Relaxed structures from a DFT study of the reaction GaCl3(g) + H* → GaCl2* + HCl(g) (exchange with a surface group; the two bonds swap partners) at a surface Si atom on H-covered Si(111)

They can include metastable forms and reference structures, such as a clean host or a free molecule. Learned potentials proposed many of the starting structures, and made any amorphous part.

A slab (Cl3GaH18Si72), relaxed in r2SCAN+rVV10 with the first 27 atoms held:
94
Lattice="11.5311 0 0 -5.7655 9.9862 0 0 0 27.5" pbc="T T F"
H 0 0 6
H 3.844 0 6
H 7.687 0 6
H -1.922 3.329 6
H 1.922 3.329 6
H 5.765 3.329 6
H -3.844 6.657 6
H 0 6.657 6
H 3.844 6.657 6
Si 0 0 7.49
Si 3.844 0 7.49
Si 7.687 0 7.49
Si -1.922 3.329 7.49
Si 1.922 3.329 7.49
Si 5.765 3.329 7.49
Si -3.844 6.657 7.49
Si 0 6.657 7.49
Si 3.844 6.657 7.49
Si 0 2.219 8.275
Si 3.844 2.219 8.275
Si 7.687 2.219 8.275
Si -1.922 5.548 8.275
Si 1.922 5.548 8.275
Si 5.766 5.548 8.275
Si -3.844 8.877 8.275
Si 0 8.877 8.275
Si 3.844 8.877 8.275
Si 0.001 2.22 10.624
Si 3.844 2.22 10.624
Si 7.688 2.219 10.623
Si -1.92 5.547 10.624
Si 1.922 5.547 10.625
Si 5.765 5.547 10.624
Si -3.843 8.876 10.625
Si 0.001 8.876 10.624
Si 3.843 8.876 10.624
Si 1.923 1.11 11.409
Si 5.766 1.108 11.408
Si 9.61 1.108 11.408
Si 0.002 4.438 11.413
Si 3.843 4.438 11.413
Si 7.688 4.438 11.408
Si -1.92 7.765 11.409
Si 1.923 7.765 11.413
Si 5.766 7.766 11.409
Si 1.923 1.106 13.761
Si 5.766 1.108 13.759
Si 9.612 1.108 13.759
Si 0.002 4.437 13.768
Si 3.846 4.437 13.768
Si 7.689 4.438 13.759
Si -1.922 7.767 13.761
Si 1.923 7.766 13.768
Si 5.769 7.767 13.761
Si 7.689 0 14.545
Si 5.77 3.326 14.545
Si 9.609 3.326 14.545
Si -3.842 6.655 14.548
Si -5.764 9.985 14.548
Si -1.92 9.984 14.548
Si 1.924 3.324 14.554
Si -0.001 6.657 14.554
Si 3.849 6.657 14.554
Si 7.69 0.001 16.894
Si 1.925 3.292 16.914
Si 5.772 3.324 16.893
Si 9.608 3.325 16.893
Si -3.841 6.658 16.897
Si -0.027 6.672 16.914
Si 3.876 6.672 16.914
Si -5.761 9.983 16.898
Si -1.921 9.983 16.897
Si 1.925 5.545 17.549
Si -0.014 2.21 17.674
Si 3.864 2.209 17.674
Si 7.691 2.216 17.663
Si -1.934 5.535 17.674
Si 5.783 5.534 17.674
Si -3.841 8.874 17.668
Si 0.005 8.892 17.674
Si 3.845 8.892 17.674
H 1.926 5.546 19.091
H -0.029 2.201 19.166
H 3.88 2.201 19.166
H 7.691 2.216 19.157
H -1.948 5.525 19.165
H 5.798 5.525 19.165
H -3.841 8.874 19.162
H 0.006 8.909 19.166
H 3.844 8.909 19.165
Ga 1.925 5.544 20.943
Cl 1.928 3.438 21.24
Cl 0.099 6.593 21.242
Cl 3.747 6.6 21.243

A slab (Cl3GaH18Si72), relaxed in r2SCAN+rVV10 with the first 27 atoms held:
94
Lattice="11.5311 0 0 -5.7655 9.9862 0 0 0 27.5" pbc="T T F"
H 0 0 6
H 3.844 0 6
H 7.687 0 6
H -1.922 3.329 6
H 1.922 3.329 6
H 5.765 3.329 6
H -3.844 6.657 6
H 0 6.657 6
H 3.844 6.657 6
Si 0 0 7.49
Si 3.844 0 7.49
Si 7.687 0 7.49
Si -1.922 3.329 7.49
Si 1.922 3.329 7.49
Si 5.765 3.329 7.49
Si -3.844 6.657 7.49
Si 0 6.657 7.49
Si 3.844 6.657 7.49
Si 0 2.219 8.275
Si 3.844 2.219 8.275
Si 7.687 2.219 8.275
Si -1.922 5.548 8.275
Si 1.922 5.548 8.275
Si 5.766 5.548 8.275
Si -3.844 8.877 8.275
Si 0 8.877 8.275
Si 3.844 8.877 8.275
Si -0.001 2.219 10.624
Si 3.845 2.219 10.624
Si 7.688 2.219 10.623
Si -1.922 5.546 10.624
Si 1.922 5.547 10.626
Si 5.766 5.546 10.624
Si -3.843 8.876 10.623
Si 0.002 8.877 10.624
Si 3.843 8.877 10.624
Si 1.923 1.11 11.405
Si 5.768 1.11 11.411
Si 9.609 1.11 11.411
Si 0.001 4.438 11.413
Si 3.845 4.437 11.413
Si 7.688 4.436 11.411
Si -1.919 7.766 11.405
Si 1.923 7.766 11.413
Si 5.765 7.765 11.405
Si 1.923 1.107 13.755
Si 5.769 1.109 13.765
Si 9.609 1.11 13.765
Si -0.001 4.436 13.768
Si 3.848 4.435 13.768
Si 7.689 4.435 13.765
Si -1.922 7.767 13.755
Si 1.924 7.769 13.768
Si 5.769 7.766 13.755
Si 1.924 3.324 14.548
Si -3.841 6.656 14.54
Si -0.001 6.658 14.548
Si 3.849 6.657 14.548
Si -5.764 9.984 14.54
Si -1.92 9.985 14.54
Si 7.69 0 14.559
Si -1.921 3.326 14.559
Si 5.769 3.326 14.559
Si 7.69 0 16.913
Si -1.921 3.326 16.913
Si 1.924 3.293 16.905
Si 5.77 3.326 16.913
Si -3.841 6.66 16.887
Si -0.027 6.674 16.905
Si 3.876 6.672 16.905
Si -5.76 9.982 16.887
Si -1.924 9.983 16.887
Si 1.924 5.546 17.542
Si -0.006 2.204 17.674
Si 3.855 2.205 17.675
Si 7.691 2.217 17.68
Si -1.934 5.545 17.675
Si 5.785 5.544 17.674
Si -3.841 8.875 17.658
Si -0.004 8.89 17.674
Si 3.853 8.887 17.675
H 1.924 5.546 19.081
H 0.005 2.172 19.165
H 3.843 2.177 19.166
H 7.691 2.217 19.174
H -1.951 5.57 19.166
H 5.807 5.569 19.165
H -3.841 8.874 19.152
H -0.037 8.895 19.165
H 3.883 8.89 19.166
Ga 1.926 5.547 20.93
Cl 0.118 4.464 21.223
Cl 3.766 4.521 21.224
Cl 1.891 7.653 21.223

A slab (Cl2GaH17Si72), relaxed in r2SCAN+rVV10 with the first 27 atoms held:
92
Lattice="11.5311 0 0 -5.7655 9.9862 0 0 0 27.5" pbc="T T F"
H 0 0 6
H 3.844 0 6
H 7.687 0 6
H -1.922 3.329 6
H 1.922 3.329 6
H 5.765 3.329 6
H -3.844 6.657 6
H 0 6.657 6
H 3.844 6.657 6
Si 0 0 7.49
Si 3.844 0 7.49
Si 7.687 0 7.49
Si -1.922 3.329 7.49
Si 1.922 3.329 7.49
Si 5.765 3.329 7.49
Si -3.844 6.657 7.49
Si 0 6.657 7.49
Si 3.844 6.657 7.49
Si 0 2.219 8.275
Si 3.844 2.219 8.275
Si 7.687 2.219 8.275
Si -1.922 5.548 8.275
Si 1.922 5.548 8.275
Si 5.766 5.548 8.275
Si -3.844 8.877 8.275
Si 0 8.877 8.275
Si 3.844 8.877 8.275
Si 0 2.218 10.624
Si 3.844 2.219 10.624
Si 7.688 2.218 10.624
Si -1.922 5.547 10.625
Si 1.922 5.547 10.625
Si 5.766 5.547 10.624
Si -3.843 8.876 10.623
Si 0.001 8.876 10.624
Si 3.843 8.877 10.624
Si 1.923 1.109 11.409
Si 5.766 1.109 11.41
Si 9.61 1.109 11.411
Si 0 4.437 11.411
Si 3.844 4.438 11.411
Si 7.689 4.436 11.411
Si -1.92 7.767 11.409
Si 1.923 7.766 11.412
Si 5.766 7.767 11.406
Si 1.923 1.105 13.762
Si 5.767 1.108 13.763
Si 9.61 1.109 13.764
Si -0.002 4.435 13.764
Si 3.846 4.437 13.764
Si 7.69 4.436 13.764
Si -1.921 7.768 13.761
Si 1.924 7.766 13.766
Si 5.768 7.767 13.757
Si 1.922 3.325 14.544
Si -3.842 6.657 14.541
Si 0 6.655 14.547
Si 3.85 6.657 14.548
Si -5.764 9.983 14.548
Si 3.847 -0.001 14.553
Si -1.921 3.326 14.558
Si 5.768 3.326 14.551
Si 1.924 9.985 14.55
Si 1.918 3.312 16.896
Si 5.77 3.329 16.902
Si 9.61 3.326 16.913
Si -3.841 6.659 16.889
Si -0.015 6.657 16.901
Si 3.865 6.664 16.901
Si -5.762 9.984 16.898
Si -1.922 9.984 16.906
Si 1.926 9.985 16.901
Si 1.932 5.549 17.618
Si -0.002 2.209 17.675
Si 3.848 2.22 17.665
Si 7.687 2.215 17.671
Si -1.932 5.545 17.673
Si 5.78 5.545 17.67
Si -3.843 8.872 17.666
Si 0.005 8.876 17.664
Si 3.848 8.88 17.67
H 0.01 2.194 19.168
H 3.839 2.224 19.162
H 7.68 2.212 19.166
H 5.795 5.548 19.162
H -1.949 5.566 19.165
H -3.843 8.867 19.16
H 0.014 8.863 19.161
H 3.842 8.873 19.164
Ga 1.928 5.491 19.987
Cl 0.307 4.663 21.115
Cl 3.518 6.198 21.23
